Relaxed structures from a DFT study of interstitial Mg at the 90° Shockley partial in Si (Fd-3m)

They can include metastable forms and reference structures, such as a clean host or a free molecule. Learned potentials proposed many of the starting structures, and made any amorphous part.

The defect in the dipole's cell (MgSi576), relaxed in r2SCAN:
577
Lattice="18.8602 -18.9094 0.0129 21.0645 18.9094 -0.0214 0 0 15.3992" pbc="T T T"
Si 19.657 -16.148 0.03
Si 21.842 -15.347 0.027
Si 15.076 -12.994 0.018
Si 21.744 -12.99 0.018
Si 17.298 -12.202 0.02
Si 23.927 -12.161 0.015
Si 10.547 -9.861 0.016
Si 17.262 -9.837 0.014
Si 23.898 -9.82 0.009
Si 19.487 -9.053 0.013
Si 19.514 -6.693 0.012
Si 26.122 -6.7 0
Si 8.26 -5.883 0.01
Si 15.068 -5.896 0.006
Si 21.741 -5.904 0.008
Si 28.335 -5.934 0.022
Si 28.373 -3.589 0.028
Si 8.186 -3.51 0.001
Si 15.166 -3.53 0.004
Si 21.842 -3.545 0.008
Si 3.686 -2.759 0.026
Si 17.438 -2.756 0.004
Si 24.075 -2.755 -0.001
Si 17.735 -0.406 0.012
Si 20.259 2.748 0.004
Si 34.024 2.716 0.008
Si 7.344 2.79 0.005
Si 13.747 2.896 0.017
Si 29.323 3.434 0.037
Si 22.509 3.543 0.001
Si 15.955 3.608 0.006
Si 36.236 3.552 0.009
Si 29.365 5.834 0.016
Si 16.017 5.943 0.009
Si 22.619 5.901 0.002
Si 18.227 6.713 0.002
Si 24.864 6.675 0.001
Si 31.608 6.65 -0.001
Si 24.894 9.043 0.002
Si 11.643 9.063 -0.01
Si 18.248 9.06 0.005
Si 13.848 9.829 0.023
Si 20.458 9.845 0.001
Si 27.129 9.826 0.012
Si 20.426 12.199 0.004
Si 27.105 12.202 0.002
Si 16.018 12.943 -0.011
Si 22.634 12.992 -0.001
Si 22.543 15.35 0
Si 18.105 16.131 -0.007
Si 3.37 -0.398 0.096
Si 1.114 0.401 0.054
Si 7.634 0.428 0.075
Si 13.823 12.163 0.055
Si 30.591 -2.868 0.155
Si 13.35 0.614 0.262
Si 31.138 -0.636 0.687
Si 11.138 0.618 1.256
Si 33.348 -0.605 1.664
Si 11.719 -3.424 1.807
Si 10.582 2.869 1.761
Si 16.33 -16.146 1.947
Si 18.531 -15.345 1.949
Si 18.426 -12.989 1.942
Si 25.028 -12.959 1.925
Si 13.898 -12.254 1.939
Si 20.633 -12.199 1.94
Si 13.892 -9.862 1.931
Si 20.597 -9.843 1.935
Si 27.187 -9.82 1.908
Si 16.132 -9.063 1.94
Si 29.404 -9.095 1.926
Si 9.43 -9.039 1.942
Si 22.804 -9.044 1.935
Si 29.397 -6.776 1.932
Si 16.164 -6.687 1.942
Si 22.829 -6.694 1.932
Si 9.435 -6.635 1.931
Si 18.409 -5.909 1.938
Si 25.044 -5.911 1.925
Si 11.686 -5.824 1.87
Si 25.13 -3.559 1.925
Si 18.512 -3.545 1.94
Si 33.745 -2.897 1.931
Si 20.761 -2.753 1.929
Si 14.055 -2.701 1.908
Si 21.036 -0.401 1.913
Si 27.597 -0.432 1.878
Si 23.305 0.391 1.863
Si 37.71 0.402 1.926
Si 23.616 2.74 1.915
Si 4.086 2.76 1.941
Si 16.967 2.757 1.936
Si 32.732 3.389 1.923
Si 19.193 3.548 1.931
Si 25.909 3.491 1.911
Si 6.235 3.608 1.91
Si 12.716 3.731 1.922
Si 32.721 5.804 1.917
Si 19.297 5.904 1.929
Si 25.988 5.867 1.918
Si 12.737 6.039 1.931
Si 14.951 6.743 1.934
Si 21.523 6.696 1.927
Si 8.345 6.768 1.864
Si 28.267 9.028 1.935
Si 14.953 9.071 1.945
Si 21.557 9.055 1.929
Si 23.782 9.843 1.926
Si 17.152 9.852 1.93
Si 17.115 12.195 1.93
Si 23.758 12.208 1.927
Si 19.309 12.989 1.926
Si 25.981 13.007 1.928
Si 19.211 15.339 1.92
Si 21.398 16.142 1.92
Si 21.085 18.501 1.933
Si 31.591 -6.014 2.022
Si 4.837 -3.537 1.953
Si 27.347 -2.789 1.955
Si 7.06 -2.706 1.959
Si 14.529 -0.372 2.009
Si 4.494 0.414 2.014
Si 16.745 0.403 1.959
Si 30.381 2.645 2.017
Si 28.25 6.628 1.955
Si 31.571 -3.69 2.091
Si 6.803 -0.339 2.114
Si 29.792 0.342 2.311
Si 11.236 -0.341 3.463
Si 34.251 0.34 3.689
Si 9.475 3.684 3.698
Si 26.087 -9.071 3.839
Si 12.776 -9.032 3.848
Si 26.087 -6.743 3.849
Si 12.791 -6.632 3.825
Si 21.839 -3.552 3.85
Si 24.065 -2.761 3.845
Si 10.66 -2.648 3.755
Si 24.284 -0.407 3.82
Si 36.565 -0.416 3.797
Si 26.502 0.369 3.771
Si 33.985 2.707 3.824
Si 13.688 2.784 3.828
Si 22.519 3.539 3.841
Si 36.211 3.533 3.839
Si 22.629 5.902 3.846
Si 9.453 6.008 3.765
Si 24.876 6.681 3.842
Si 24.912 9.058 3.845
Si 27.148 12.252 3.847
Si 22.62 12.984 3.849
Si 22.518 15.341 3.846
Si 18.106 16.146 3.844
Si 19.652 -16.148 3.874
Si 21.838 -15.343 3.874
Si 15.065 -13.01 3.861
Si 21.737 -12.993 3.865
Si 17.289 -12.214 3.863
Si 23.928 -12.195 3.859
Si 10.547 -9.868 3.861
Si 23.889 -9.853 3.856
Si 17.261 -9.85 3.86
Si 19.486 -9.062 3.859
Si 19.516 -6.703 3.857
Si 28.302 -6.042 3.852
Si 15.052 -5.87 3.864
Si 21.739 -5.907 3.855
Si 8.323 -5.802 3.865
Si 28.322 -3.735 3.86
Si 34.812 -3.607 3.887
Si 15.124 -3.493 3.87
Si 8.313 -3.388 3.856
Si 3.656 -2.768 3.868
Si 17.416 -2.743 3.866
Si 3.337 -0.407 3.876
Si 17.717 -0.393 3.92
Si 1.102 0.402 3.856
Si 13.432 0.427 3.901
Si 19.985 0.397 3.87
Si 20.268 2.748 3.853
Si 26.981 2.696 3.87
Si 7.304 2.892 3.86
Si 15.904 3.557 3.857
Si 29.356 5.822 3.909
Si 15.994 5.91 3.859
Si 31.607 6.637 3.85
Si 18.208 6.693 3.853
Si 11.645 6.774 3.852
Si 18.235 9.044 3.853
Si 11.638 9.093 3.858
Si 13.856 9.818 3.879
Si 20.445 9.839 3.853
Si 27.15 9.86 3.853
Si 13.838 12.141 3.913
Si 20.412 12.195 3.852
Si 16.016 12.96 3.865
Si 30.454 -2.868 4.021
Si 29.318 3.423 3.965
Si 7.714 0.603 4.128
Si 29.889 -0.617 4.514
Si 9.915 0.609 5.128
Si 27.681 -0.62 5.517
Si 10.452 2.853 5.63
Si 11.71 -3.434 5.74
Si 33.398 -0.425 5.724
Si 37.689 0.394 5.724
Si 8.359 6.747 5.715
Si 16.301 -16.154 5.791
Si 18.511 -15.357 5.795
Si 18.414 -12.998 5.792
Si 25.025 -12.946 5.797
Si 13.94 -12.207 5.786
Si 20.623 -12.21 5.79
Si 20.585 -9.854 5.787
Si 13.914 -9.831 5.772
Si 27.193 -9.83 5.76
Si 22.793 -9.062 5.78
Si 29.398 -9.066 5.793
Si 9.429 -9.044 5.787
Si 16.149 -9.049 5.783
Si 16.177 -6.682 5.779
Si 22.81 -6.717 5.781
Si 29.391 -6.745 5.8
Si 9.434 -6.644 5.785
Si 31.594 -5.997 5.843
Si 18.42 -5.907 5.781
Si 25.019 -5.946 5.774
Si 11.681 -5.831 5.764
Si 4.821 -3.553 5.782
Si 25.076 -3.611 5.775
Si 18.525 -3.549 5.778
Si 27.284 -2.901 5.762
Si 20.773 -2.754 5.777
Si 33.693 -2.787 5.79
Si 7.03 -2.709 5.772
Si 14.017 -2.694 5.819
Si 21.053 -0.404 5.786
Si 4.326 0.407 5.824
Si 16.587 0.409 5.845
Si 23.288 0.402 5.765
Si 4.086 2.771 5.785
Si 16.955 2.752 5.784
Si 23.594 2.751 5.775
Si 19.189 3.541 5.775
Si 25.865 3.524 5.772
Si 32.852 3.514 5.778
Si 6.242 3.629 5.802
Si 12.664 3.587 5.756
Si 12.706 5.932 5.763
Si 19.296 5.9 5.776
Si 25.973 5.891 5.776
Si 32.782 5.886 5.771
Si 14.918 6.699 5.785
Si 21.525 6.687 5.772
Si 28.228 6.667 5.803
Si 14.936 9.039 5.801
Si 21.557 9.047 5.773
Si 28.258 9.051 5.784
Si 17.142 9.825 5.781
Si 23.782 9.832 5.772
Si 17.115 12.169 5.781
Si 23.753 12.197 5.769
Si 19.303 12.989 5.776
Si 25.974 12.992 5.771
Si 19.211 15.347 5.774
Si 21.401 16.146 5.773
Si 21.1 18.509 5.754
Si 31.567 -3.673 5.896
Si 6.534 -0.374 5.884
Si 14.265 -0.333 5.947
Si 30.629 2.681 5.872
Si 31.204 0.371 6.155
Si 9.818 -0.373 7.312
Si 26.739 0.328 7.518
Si 10.41 -2.681 7.598
Si 24.429 -0.414 7.633
Si 34.493 0.385 7.621
Si 9.468 3.677 7.589
Si 9.444 5.999 7.642
Si 19.649 -16.151 7.719
Si 21.836 -15.349 7.72
Si 15.075 -12.993 7.718
Si 21.74 -12.993 7.715
Si 17.296 -12.201 7.718
Si 23.924 -12.165 7.713
Si 10.548 -9.858 7.714
Si 17.261 -9.837 7.713
Si 23.895 -9.824 7.708
Si 12.786 -9.051 7.7
Si 19.485 -9.055 7.712
Si 26.101 -9.044 7.685
Si 12.815 -6.666 7.676
Si 19.513 -6.695 7.711
Si 26.115 -6.707 7.699
Si 8.261 -5.883 7.71
Si 15.069 -5.895 7.706
Si 21.738 -5.906 7.707
Si 28.327 -5.943 7.719
Si 28.362 -3.602 7.721
Si 34.792 -3.61 7.7
Si 8.187 -3.51 7.7
Si 15.166 -3.53 7.705
Si 21.839 -3.548 7.706
Si 3.684 -2.758 7.721
Si 17.438 -2.755 7.704
Si 24.07 -2.758 7.696
Si 17.736 -0.406 7.712
Si 36.706 -0.409 7.684
Si 1.097 0.397 7.73
Si 19.973 0.399 7.693
Si 20.26 2.748 7.704
Si 27.007 2.683 7.656
Si 34.018 2.721 7.704
Si 7.344 2.791 7.703
Si 13.747 2.896 7.718
Si 29.308 3.445 7.711
Si 22.51 3.543 7.703
Si 15.956 3.607 7.707
Si 36.231 3.552 7.709
Si 29.365 5.842 7.713
Si 16.017 5.942 7.709
Si 22.619 5.901 7.702
Si 11.648 6.742 7.683
Si 18.227 6.712 7.702
Si 24.864 6.676 7.704
Si 31.607 6.657 7.69
Si 24.894 9.043 7.702
Si 11.643 9.065 7.691
Si 18.248 9.059 7.705
Si 13.847 9.831 7.726
Si 20.458 9.847 7.698
Si 27.13 9.826 7.713
Si 20.425 12.201 7.695
Si 27.105 12.202 7.702
Si 16.011 12.958 7.697
Si 22.633 12.993 7.696
Si 22.541 15.351 7.694
Si 18.097 16.137 7.698
Si 3.36 -0.399 7.782
Si 7.635 0.428 7.773
Si 13.821 12.165 7.759
Si 30.57 -2.856 7.852
Si 13.35 0.614 7.963
Si 31.087 -0.609 8.332
Si 11.138 0.618 8.957
Si 33.305 -0.554 9.403
Si 11.721 -3.424 9.506
Si 10.581 2.869 9.461
Si 16.342 -16.151 9.638
Si 18.537 -15.345 9.646
Si 18.426 -12.99 9.64
Si 25.026 -12.96 9.624
Si 13.912 -12.239 9.642
Si 20.632 -12.202 9.638
Si 13.902 -9.852 9.632
Si 20.592 -9.848 9.634
Si 27.185 -9.819 9.607
Si 16.138 -9.055 9.64
Si 22.798 -9.052 9.635
Si 29.403 -9.094 9.626
Si 9.431 -9.039 9.642
Si 29.394 -6.774 9.632
Si 16.168 -6.682 9.642
Si 22.818 -6.705 9.631
Si 9.436 -6.635 9.63
Si 18.412 -5.905 9.638
Si 25.03 -5.928 9.623
Si 11.688 -5.823 9.57
Si 25.106 -3.583 9.623
Si 18.514 -3.543 9.64
Si 33.724 -2.858 9.645
Si 20.761 -2.753 9.629
Si 27.317 -2.828 9.647
Si 14.056 -2.7 9.608
Si 27.516 -0.485 9.563
Si 21.038 -0.403 9.611
Si 23.305 0.389 9.56
Si 37.737 0.402 9.614
Si 23.62 2.735 9.614
Si 4.081 2.76 9.636
Si 16.969 2.757 9.636
Si 32.731 3.429 9.602
Si 19.195 3.548 9.632
Si 25.912 3.489 9.608
Si 6.232 3.608 9.607
Si 12.715 3.732 9.622
Si 32.738 5.84 9.61
Si 19.299 5.903 9.628
Si 25.992 5.865 9.618
Si 12.737 6.039 9.631
Si 14.951 6.742 9.634
Si 21.524 6.697 9.626
Si 8.344 6.768 9.563
Si 28.27 9.027 9.636
Si 14.953 9.07 9.645
Si 21.558 9.056 9.626
Si 23.783 9.844 9.625
Si 17.153 9.851 9.628
Si 17.117 12.194 9.626
Si 23.758 12.209 9.624
Si 19.313 12.982 9.621
Si 25.981 13.007 9.627
Si 19.221 15.33 9.611
Si 21.404 16.14 9.617
Si 21.102 18.5 9.625
Si 31.586 -6.003 9.721
Si 4.837 -3.536 9.65
Si 7.06 -2.706 9.658
Si 14.531 -0.373 9.709
Si 4.487 0.413 9.704
Si 16.747 0.402 9.66
Si 30.36 2.671 9.698
Si 28.252 6.626 9.656
Si 31.558 -3.676 9.784
Si 6.798 -0.339 9.809
Si 29.686 0.334 9.95
Si 11.236 -0.341 11.164
Mg 31.875 1.076 11.343
Si 34.432 0.34 11.386
Si 9.472 3.685 11.396
Si 26.086 -9.073 11.539
Si 12.777 -9.028 11.547
Si 26.082 -6.746 11.549
Si 12.793 -6.63 11.525
Si 24.059 -2.765 11.545
Si 10.66 -2.648 11.454
Si 24.273 -0.411 11.522
Si 36.709 -0.446 11.532
Si 26.481 0.367 11.469
Si 34.022 2.746 11.514
Si 13.688 2.784 11.527
Si 22.524 3.538 11.54
Si 36.266 3.542 11.542
Si 22.631 5.902 11.545
Si 9.452 6.009 11.465
Si 31.615 6.643 11.55
Si 24.878 6.681 11.539
Si 18.238 9.042 11.55
Si 24.912 9.057 11.544
Si 20.416 12.193 11.549
Si 27.148 12.251 11.546
Si 22.623 12.983 11.548
Si 22.523 15.34 11.545
Si 18.136 16.115 11.548
Si 19.655 -16.147 11.574
Si 21.84 -15.344 11.574
Si 15.075 -13.001 11.562
Si 21.737 -12.994 11.565
Si 17.297 -12.212 11.564
Si 23.928 -12.196 11.559
Si 10.549 -9.866 11.561
Si 23.887 -9.854 11.556
Si 17.264 -9.848 11.56
Si 19.487 -9.062 11.559
Si 19.515 -6.703 11.557
Si 28.298 -6.045 11.554
Si 15.053 -5.869 11.564
Si 21.737 -5.909 11.555
Si 8.323 -5.803 11.564
Si 28.307 -3.739 11.561
Si 21.837 -3.555 11.551
Si 34.824 -3.6 11.572
Si 15.126 -3.492 11.57
Si 8.312 -3.389 11.555
Si 3.659 -2.767 11.567
Si 17.417 -2.743 11.566
Si 3.344 -0.406 11.574
Si 17.721 -0.393 11.62
Si 1.113 0.404 11.553
Si 13.433 0.426 11.601
Si 19.99 0.396 11.569
Si 20.273 2.747 11.553
Si 26.985 2.694 11.565
Si 7.299 2.893 11.559
Si 15.904 3.556 11.556
Si 29.364 5.818 11.609
Si 15.994 5.909 11.558
Si 18.21 6.691 11.551
Si 11.645 6.775 11.552
Si 11.639 9.096 11.558
Si 13.856 9.822 11.577
Si 20.447 9.837 11.551
Si 27.152 9.858 11.552
Si 13.841 12.146 11.607
Si 16.021 12.963 11.559
Si 30.439 -2.871 11.716
Si 29.31 3.422 11.665
Si 7.709 0.603 11.826
Si 29.829 -0.634 12.228
Si 9.912 0.608 12.826
Si 27.631 -0.625 13.233
Si 10.449 2.852 13.329
Si 11.71 -3.434 13.44
Si 33.445 -0.43 13.398
Si 8.359 6.748 13.415
Si 16.327 -16.155 13.501
Si 18.529 -15.354 13.502
Si 18.421 -12.997 13.494
Si 25.026 -12.945 13.498
Si 13.946 -12.204 13.486
Si 20.627 -12.208 13.492
Si 20.586 -9.854 13.487
Si 13.916 -9.829 13.47
Si 27.193 -9.828 13.46
Si 22.792 -9.064 13.481
Si 29.399 -9.064 13.494
Si 9.43 -9.045 13.487
Si 16.15 -9.048 13.482
Si 16.178 -6.682 13.478
Si 22.807 -6.719 13.481
Si 29.393 -6.742 13.5
Si 9.435 -6.645 13.485
Si 25.016 -5.951 13.475
Si 31.597 -5.994 13.538
Si 18.42 -5.908 13.481
Si 11.681 -5.831 13.463
Si 4.821 -3.553 13.483
Si 25.068 -3.618 13.476
Si 18.525 -3.55 13.478
Si 27.275 -2.909 13.468
Si 20.772 -2.755 13.477
Si 33.707 -2.797 13.475
Si 7.03 -2.709 13.472
Si 14.017 -2.694 13.518
Si 21.053 -0.406 13.488
Si 4.324 0.407 13.528
Si 16.588 0.409 13.544
Si 23.287 0.401 13.469
Si 37.764 0.403 13.452
Si 23.597 2.748 13.476
Si 4.085 2.771 13.487
Si 16.956 2.751 13.483
Si 19.19 3.541 13.474
Si 25.872 3.523 13.47
Si 32.873 3.526 13.475
Si 6.241 3.63 13.503
Si 12.662 3.586 13.454
Si 12.705 5.931 13.462
Si 19.297 5.9 13.475
Si 25.976 5.89 13.473
Si 32.789 5.898 13.475
Si 14.917 6.699 13.483
Si 21.525 6.688 13.471
Si 28.231 6.662 13.502
Si 14.937 9.039 13.498
Si 21.557 9.048 13.473
Si 28.261 9.048 13.484
Si 17.145 9.82 13.476
Si 23.783 9.832 13.471
Si 17.121 12.163 13.472
Si 23.753 12.197 13.469
Si 19.312 12.978 13.478
Si 25.974 12.992 13.47
Si 19.229 15.33 13.48
Si 21.413 16.144 13.475
Si 21.149 18.511 13.471
Si 31.573 -3.668 13.586
Si 6.532 -0.374 13.586
Si 14.266 -0.333 13.646
Si 30.648 2.675 13.573
Si 31.205 0.344 13.89
Si 9.817 -0.372 15.011
Si 26.745 0.335 15.245
Si 10.409 -2.681 15.297
Si 24.431 -0.411 15.338
Si 34.521 0.382 15.3
Si 9.468 3.676 15.288
Si 9.444 5.999 15.342
Si 12.785 -9.052 15.397
Si 26.105 -9.039 15.386
Si 12.813 -6.667 15.375
Si 34.806 -3.631 15.385
Si 36.731 -0.413 15.371
Si 19.971 0.399 15.392
Si 27.014 2.691 15.36
Si 11.648 6.741 15.382
